Relaxed crystal structures

Au3Be4 (I4/mmm), relaxed in r2SCAN:
{"group": "I4/mmm", "cell": {"a": 2.977, "c": 19.329}, "sites": [["Au", "2a", 0, 0, 0], ["Au", "4e", 0, 0, 0.3073], ["Be", "4e", 0, 0, 0.1303], ["Be", "4e", 0, 0, 0.4314]]}

Sc3Ag4 (I4/mmm), relaxed in r2SCAN:
{"group": "I4/mmm", "cell": {"a": 3.533, "c": 21.835}, "sites": [["Sc", "2a", 0, 0, 0], ["Sc", "4e", 0, 0, 0.2962], ["Ag", "4e", 0, 0, 0.1374], ["Ag", "4e", 0, 0, 0.4322]]}

Tc3Al2 (P4/nmm), relaxed in r2SCAN:
{"group": "P4/nmm", "origin": 2, "cell": {"a": 2.996, "c": 15.501}, "sites": [["Al", "2c", 0.25, 0.25, 0.0529], ["Tc", "2c", 0.25, 0.25, 0.8544], ["Tc", "2c", 0.25, 0.25, 0.2473], ["Al", "2c", 0.25, 0.25, 0.6512], ["Tc", "2c", 0.25, 0.25, 0.4516]]}
